Relaxed structures from a DFT study of PH3 adsorbed on Ru(0001), with a full layer of H in fcc hollows

They can include metastable forms and reference structures, such as a clean host or a free molecule. Learned potentials proposed many of the starting structures, and made any amorphous part.

A slab (H19PRu64), relaxed in r2SCAN+rVV10 with the first 32 atoms held:
84
Lattice="10.788 0 0 -5.394 9.3427 0 0 0 24" pbc="T T F"
Ru 0 1.557 5
Ru 2.697 1.557 5
Ru 5.394 1.557 5
Ru 8.091 1.557 5
Ru -1.349 3.893 5
Ru 1.349 3.893 5
Ru 4.045 3.893 5
Ru 6.743 3.893 5
Ru -2.697 6.229 5
Ru 0 6.229 5
Ru 2.697 6.229 5
Ru 5.394 6.229 5
Ru -4.045 8.564 5
Ru -1.349 8.564 5
Ru 1.349 8.564 5
Ru 4.045 8.564 5
Ru 1.349 0.779 7.126
Ru 4.045 0.779 7.126
Ru 6.743 0.779 7.126
Ru 9.44 0.779 7.126
Ru 0 3.114 7.126
Ru 2.697 3.114 7.126
Ru 5.394 3.114 7.126
Ru 8.091 3.114 7.126
Ru -1.349 5.45 7.126
Ru 1.349 5.45 7.126
Ru 4.045 5.45 7.126
Ru 6.743 5.45 7.126
Ru -2.697 7.786 7.126
Ru 0 7.786 7.126
Ru 2.697 7.786 7.126
Ru 5.394 7.786 7.126
Ru 0.005 1.555 9.231
Ru 2.703 1.554 9.234
Ru 5.399 1.554 9.233
Ru 8.096 1.555 9.232
Ru -1.344 3.89 9.233
Ru 1.353 3.89 9.232
Ru 4.05 3.89 9.233
Ru 6.748 3.89 9.232
Ru -2.692 6.226 9.231
Ru 0.005 6.226 9.231
Ru 2.702 6.226 9.232
Ru 5.399 6.226 9.232
Ru -4.041 8.561 9.232
Ru -1.343 8.562 9.234
Ru 1.353 8.561 9.233
Ru 4.051 8.562 9.232
Ru 1.354 0.776 11.335
Ru 4.055 0.775 11.34
Ru 6.75 0.774 11.337
Ru 9.447 0.775 11.337
Ru 0.008 3.109 11.337
Ru 2.705 3.111 11.338
Ru 5.401 3.11 11.337
Ru 8.098 3.11 11.338
Ru -1.341 5.447 11.337
Ru 1.356 5.446 11.336
Ru 4.053 5.446 11.337
Ru 6.75 5.445 11.337
Ru -2.69 7.778 11.335
Ru 0.009 7.782 11.338
Ru 2.705 7.781 11.337
Ru 5.402 7.781 11.337
H -1.338 2.331 12.373
H 1.361 2.329 12.374
H 4.056 2.345 12.37
H 6.75 2.328 12.374
H -2.687 4.665 12.373
H 0.009 4.665 12.372
H 2.707 4.665 12.373
H 5.405 4.666 12.372
H -4.035 7.001 12.374
H -1.337 7.005 12.373
H 1.358 7.001 12.373
H 4.056 7.002 12.373
H -5.384 9.337 12.374
H -2.7 9.329 12.354
H 0.023 9.329 12.37
H 2.708 9.337 12.372
H 2.125 0.832 14.9
H -2.23 8.392 14.894
P 3.465 0.418 15.119
H 3.296 0.315 16.526

A slab (H19PRu64), relaxed in rev-vdW-DF2 with the first 32 atoms held:
84
Lattice="10.8452 0 0 -5.4226 9.3922 0 0 0 24.1272" pbc="T T F"
Ru 0 1.565 5.027
Ru 2.711 1.565 5.027
Ru 5.423 1.565 5.027
Ru 8.134 1.565 5.027
Ru -1.356 3.914 5.027
Ru 1.356 3.914 5.027
Ru 4.066 3.914 5.027
Ru 6.779 3.914 5.027
Ru -2.711 6.262 5.027
Ru 0 6.262 5.027
Ru 2.711 6.262 5.027
Ru 5.423 6.262 5.027
Ru -4.066 8.609 5.027
Ru -1.356 8.609 5.027
Ru 1.356 8.609 5.027
Ru 4.066 8.609 5.027
Ru 1.356 0.783 7.164
Ru 4.066 0.783 7.164
Ru 6.779 0.783 7.164
Ru 9.49 0.783 7.164
Ru 0 3.131 7.164
Ru 2.711 3.131 7.164
Ru 5.423 3.131 7.164
Ru 8.134 3.131 7.164
Ru -1.356 5.479 7.164
Ru 1.356 5.479 7.164
Ru 4.066 5.479 7.164
Ru 6.779 5.479 7.164
Ru -2.711 7.827 7.164
Ru 0 7.827 7.164
Ru 2.711 7.827 7.164
Ru 5.423 7.827 7.164
Ru 0.012 1.559 9.288
Ru 2.708 1.559 9.291
Ru 5.423 1.562 9.276
Ru 8.142 1.563 9.277
Ru -1.35 3.908 9.277
Ru 1.36 3.904 9.278
Ru 4.069 3.911 9.277
Ru 6.783 3.911 9.277
Ru -2.708 6.263 9.277
Ru 0.006 6.26 9.276
Ru 2.716 6.259 9.279
Ru 5.426 6.261 9.277
Ru -4.063 8.616 9.29
Ru -1.355 8.61 9.28
Ru 1.36 8.605 9.276
Ru 4.078 8.611 9.279
Ru 4.098 0.781 11.383
Ru 6.783 0.782 11.386
Ru 9.469 0.78 11.386
Ru 5.43 3.13 11.387
Ru 8.138 3.129 11.39
Ru -0.008 3.15 11.386
Ru 2.734 3.15 11.388
Ru -1.353 5.475 11.386
Ru 1.362 5.479 11.39
Ru 4.071 5.477 11.394
Ru 6.782 5.473 11.387
Ru -2.695 7.801 11.383
Ru 0.01 7.821 11.392
Ru 2.714 7.821 11.39
Ru 5.417 7.797 11.388
Ru 1.362 0.779 11.661
H 8.129 0.002 12.437
H -1.346 2.343 12.441
H 4.066 2.342 12.442
H 6.788 2.351 12.435
H 1.362 2.5 12.412
H -0.004 4.699 12.437
H 2.725 4.696 12.443
H 5.437 4.688 12.437
H 8.137 4.686 12.435
H -4.062 7.048 12.442
H -1.342 7.032 12.439
H 1.362 7.04 12.44
H 4.074 7.032 12.443
H -2.581 9.317 12.415
H 5.295 9.311 12.412
H 0.017 9.387 12.439
P 1.356 0.783 13.994
H 0.268 1.41 14.66
H 2.44 1.413 14.664
H -4.067 8.922 14.664

A slab (H19PRu64), relaxed in vdW-DF2 with the first 32 atoms held:
84
Lattice="11.1785 0 0 -5.5893 9.6809 0 0 0 24.8688" pbc="T T F"
Ru 0 1.613 5.181
Ru 2.795 1.613 5.181
Ru 5.589 1.613 5.181
Ru 8.384 1.613 5.181
Ru -1.398 4.034 5.181
Ru 1.398 4.034 5.181
Ru 4.191 4.034 5.181
Ru 6.987 4.034 5.181
Ru -2.795 6.455 5.181
Ru 0 6.455 5.181
Ru 2.795 6.455 5.181
Ru 5.589 6.455 5.181
Ru -4.191 8.874 5.181
Ru -1.398 8.874 5.181
Ru 1.398 8.874 5.181
Ru 4.191 8.874 5.181
Ru 1.398 0.807 7.384
Ru 4.191 0.807 7.384
Ru 6.987 0.807 7.384
Ru 9.782 0.807 7.384
Ru 0 3.227 7.384
Ru 2.795 3.227 7.384
Ru 5.589 3.227 7.384
Ru 8.384 3.227 7.384
Ru -1.398 5.647 7.384
Ru 1.398 5.647 7.384
Ru 4.191 5.647 7.384
Ru 6.987 5.647 7.384
Ru -2.795 8.068 7.384
Ru 0 8.068 7.384
Ru 2.795 8.068 7.384
Ru 5.589 8.068 7.384
Ru 0.017 1.604 9.573
Ru 2.787 1.603 9.575
Ru 5.59 1.609 9.562
Ru 8.392 1.611 9.562
Ru -1.391 4.028 9.562
Ru 1.403 4.022 9.565
Ru 4.194 4.031 9.562
Ru 6.992 4.031 9.558
Ru -2.79 6.455 9.562
Ru 0.007 6.453 9.56
Ru 2.799 6.452 9.564
Ru 5.593 6.454 9.562
Ru -4.187 8.886 9.575
Ru -1.397 8.874 9.566
Ru 1.402 8.868 9.56
Ru 4.205 8.876 9.565
Ru 4.226 0.81 11.73
Ru 6.991 0.806 11.736
Ru 9.755 0.807 11.733
Ru -0.013 3.25 11.733
Ru 2.822 3.249 11.735
Ru 5.595 3.226 11.737
Ru 8.387 3.225 11.739
Ru -1.394 5.644 11.736
Ru 1.403 5.647 11.741
Ru 4.196 5.645 11.746
Ru 6.991 5.643 11.737
Ru -2.78 8.037 11.729
Ru 5.584 8.034 11.735
Ru 0.01 8.062 11.743
Ru 2.798 8.063 11.741
Ru 1.406 0.802 12.134
H 1.399 2.561 12.742
H -2.672 9.61 12.746
H 5.469 9.609 12.741
H -1.397 2.42 12.77
H 4.198 2.42 12.772
H 6.993 2.425 12.763
H -0.003 4.85 12.767
H 2.803 4.848 12.772
H 5.601 4.834 12.765
H 8.383 4.833 12.762
H -4.188 7.256 12.772
H -1.382 7.251 12.767
H 1.402 7.258 12.768
H 4.19 7.25 12.772
H 0.017 9.672 12.767
H 2.785 9.679 12.767
P 1.399 0.806 14.513
H 0.318 1.429 15.178
H 2.477 1.431 15.182
H -4.19 9.242 15.182

A slab (H19PRu64), relaxed in RPBE with the first 32 atoms held:
84
Lattice="10.939 0 0 -5.4695 9.4735 0 0 0 24.336" pbc="T T F"
Ru 0 1.579 5.07
Ru 2.735 1.579 5.07
Ru 5.47 1.579 5.07
Ru 8.204 1.579 5.07
Ru -1.368 3.947 5.07
Ru 1.368 3.947 5.07
Ru 4.102 3.947 5.07
Ru 6.837 3.947 5.07
Ru -2.735 6.316 5.07
Ru 0 6.316 5.07
Ru 2.735 6.316 5.07
Ru 5.469 6.316 5.07
Ru -4.102 8.684 5.07
Ru -1.368 8.684 5.07
Ru 1.368 8.684 5.07
Ru 4.102 8.684 5.07
Ru 1.368 0.79 7.226
Ru 4.102 0.79 7.226
Ru 6.837 0.79 7.226
Ru 9.572 0.79 7.226
Ru 0 3.158 7.226
Ru 2.735 3.158 7.226
Ru 5.469 3.158 7.226
Ru 8.204 3.158 7.226
Ru -1.368 5.526 7.226
Ru 1.368 5.526 7.226
Ru 4.102 5.526 7.226
Ru 6.837 5.526 7.226
Ru -2.735 7.895 7.226
Ru 0 7.895 7.226
Ru 2.735 7.895 7.226
Ru 5.47 7.895 7.226
Ru 0.014 1.571 9.365
Ru 2.728 1.57 9.367
Ru 5.47 1.575 9.356
Ru 8.212 1.576 9.356
Ru -1.361 3.942 9.356
Ru 1.372 3.936 9.357
Ru 4.104 3.945 9.356
Ru 6.841 3.945 9.351
Ru -2.731 6.318 9.356
Ru 0.006 6.315 9.354
Ru 2.739 6.314 9.358
Ru 5.472 6.316 9.356
Ru -4.098 8.695 9.366
Ru -1.368 8.685 9.359
Ru 1.371 8.679 9.354
Ru 4.114 8.686 9.357
Ru 4.131 0.788 11.479
Ru 6.841 0.789 11.483
Ru 9.55 0.785 11.482
Ru -0.007 3.179 11.482
Ru 2.755 3.178 11.483
Ru 5.477 3.159 11.484
Ru 8.206 3.157 11.486
Ru -1.365 5.523 11.483
Ru 1.373 5.526 11.488
Ru 4.106 5.524 11.494
Ru 6.84 5.519 11.484
Ru -2.718 7.87 11.479
Ru 0.009 7.89 11.489
Ru 2.738 7.89 11.488
Ru 5.462 7.867 11.483
Ru 1.374 0.786 11.86
H 8.197 0 12.517
H -1.366 2.368 12.515
H 4.108 2.368 12.516
H 6.846 2.372 12.516
H 1.372 2.505 12.517
H -0.003 4.743 12.517
H 2.747 4.74 12.523
H 5.482 4.73 12.518
H 8.206 4.728 12.515
H -4.098 7.1 12.516
H -1.353 7.094 12.517
H 1.373 7.102 12.518
H 4.106 7.093 12.523
H -2.618 9.406 12.522
H 5.354 9.402 12.516
H 0.017 9.467 12.517
P 1.361 0.794 14.182
H 0.277 1.419 14.857
H 2.436 1.421 14.869
H -4.112 9.023 14.87
